Relaxed point defects in Ta4TiC5 (R-3m)

Each is one defect in a periodic cell, named by the atoms that it adds and removes. Nearby atoms may have rearranged, and its site needn't be the most stable one. Unless it was free, the lattice is the bulk crystal's, which may come from another functional.

One interstitial H atom (C35HTa28Ti7), relaxed in r2SCAN with the lattice free:
71
Lattice="-7.8646 -2.7244 0 14.1562 -2.7244 0 23.5937 -4.5406 12.7955" pbc="T T T"
Ti -4.734 -2.72 -0.001
Ti 4.721 -2.718 0.004
Ti 7.875 -2.702 -0.001
Ti 11.024 -2.733 -0.001
H 0.003 -1.81 0.174
C 1.583 -4.537 1.254
C 4.725 -4.53 1.256
C 7.866 -4.527 1.254
C 11.007 -4.539 1.254
C 0.003 -1.81 1.302
C 3.15 -1.816 1.256
C 6.289 -1.809 1.256
Ta -0.001 -3.651 2.541
Ta -3.149 -3.627 2.52
Ta 3.152 -3.631 2.52
Ta 6.297 -3.621 2.52
Ta 9.44 -3.626 2.509
Ta 12.566 -3.611 2.541
Ta 15.755 -3.617 2.541
C 6.294 -5.444 3.815
C 9.444 -5.44 3.823
C 12.588 -5.442 3.815
C 15.73 -5.442 3.815
C 4.721 -2.718 3.823
C 7.868 -2.723 3.823
C 11.009 -2.716 3.823
Ta 1.581 -4.534 5.105
Ta 4.725 -4.535 5.113
Ta 7.864 -4.53 5.105
Ta 11.011 -4.539 5.105
Ta 14.159 -4.535 5.117
Ta 17.303 -4.538 5.113
Ta 20.449 -4.531 5.113
C 11.013 -6.351 6.402
C 14.16 -6.351 6.399
C 17.305 -6.351 6.402
C 20.45 -6.35 6.402
C 9.44 -3.626 6.404
C 12.586 -3.627 6.399
C 15.731 -3.626 6.399
Ta 20.452 -8.167 7.691
Ta 9.435 -5.446 7.687
Ta 12.585 -5.441 7.691
Ta 15.731 -5.444 7.691
Ta 18.878 -5.443 7.695
Ta 22.024 -5.436 7.687
Ta 25.175 -5.446 7.687
C 15.734 -7.262 8.98
C 18.876 -7.259 8.98
C 22.025 -7.255 8.98
C 25.165 -7.259 8.98
C 14.159 -4.535 8.978
C 17.306 -4.533 8.98
C 20.452 -4.536 8.98
Ta 25.17 -9.079 10.273
Ta 20.447 -6.35 10.273
Ta 23.596 -6.351 10.289
Ta 29.892 -6.363 10.275
Ta 14.146 -6.348 10.275
Ta 17.307 -6.348 10.273
Ta 26.751 -6.341 10.275
C 20.441 -8.17 11.544
C 23.598 -8.168 11.547
C 26.75 -8.174 11.544
C 29.89 -8.157 11.544
C 18.878 -5.443 11.541
C 22.022 -5.443 11.547
C 25.169 -5.441 11.547
Ti 29.892 -9.869 12.78
Ti 21.923 -7.313 12.78
Ti 25.266 -7.319 12.78
